Relaxed point defects in Li2MgSiSe4 (Pmn21)

Each is one defect in a periodic cell, named by the atoms that it adds and removes. Nearby atoms may have rearranged, and its site needn't be the most stable one. Unless it was free, the lattice is the bulk crystal's, which may come from another functional.

One Se vacancy (Li16Mg8Se31Si8), relaxed in r2SCAN:
63
Lattice="7.9691 7.1718 -6.6131 15.9383 0 -13.2263 -15.9383 -14.3436 0" pbc="T T T"
Se 11.915 -2.678 -17.283
Se 19.895 4.534 -17.264
Mg 7.969 -4.312 -17.041
Li 5.945 -8.355 -16.56
Li 13.894 -1.217 -16.579
Mg 15.938 2.524 -16.57
Se 3.999 -4.92 -14.256
Se 7.969 -4.36 -14.31
Se 11.958 2.249 -14.289
Se 6.127 -8.399 -13.997
Se 14.087 -1.278 -14.027
Se 9.82 -1.172 -14.017
Se 15.938 2.556 -13.998
Se 1.768 -8.524 -13.776
Mg 3.982 -9.737 -13.277
Li 1.953 -6.015 -13.27
Li 6.115 -5.886 -13.347
Mg 11.935 -2.556 -13.26
Si 7.969 -2.324 -13.314
Li 13.988 1.169 -13.285
Li 9.928 1.254 -13.203
Si 0 -9.775 -12.825
Se 7.969 -2.314 -11.03
Se 5.815 -5.928 -10.757
Se -2.111 -13.055 -10.724
Se 2.126 -5.885 -10.723
Se 4.013 -2.638 -10.651
Se 11.993 4.494 -10.67
Se 10.126 1.201 -10.649
Mg 0 -4.568 -9.951
Mg 7.969 2.54 -9.954
Si -3.967 -11.998 -9.917
Li -2.138 -8.284 -9.914
Li 2.138 -8.284 -9.914
Si 3.993 -4.8 -9.947
Li 6.006 -1.275 -9.767
Li 9.932 -1.275 -9.767
Se -3.989 -4.923 -7.676
Se 3.97 2.252 -7.642
Se -6.118 -8.449 -7.414
Se -1.851 -8.344 -7.404
Se 0 -4.5 -7.355
Se 1.842 -1.228 -7.384
Se 7.969 2.639 -7.361
Se 6.201 -1.353 -7.163
Li -6.019 -6.003 -6.672
Mg 3.987 -2.565 -6.664
Li 6.016 1.157 -6.657
Li 1.854 1.286 -6.734
Mg -3.966 -9.728 -6.647
Li -1.959 -5.918 -6.59
Si 0 -2.346 -6.631
Si 7.969 4.794 -6.644
Se -7.969 -9.41 -4.369
Se 0 -2.278 -4.351
Se -10.095 -13.056 -4.109
Se -5.859 -5.883 -4.111
Se 2.155 1.244 -4.144
Se -2.157 -5.971 -4.036
Li 2.044 -1.217 -3.353
Li -5.945 -8.355 -3.334
Si -4.002 -4.826 -3.303
Si 3.976 2.372 -3.334
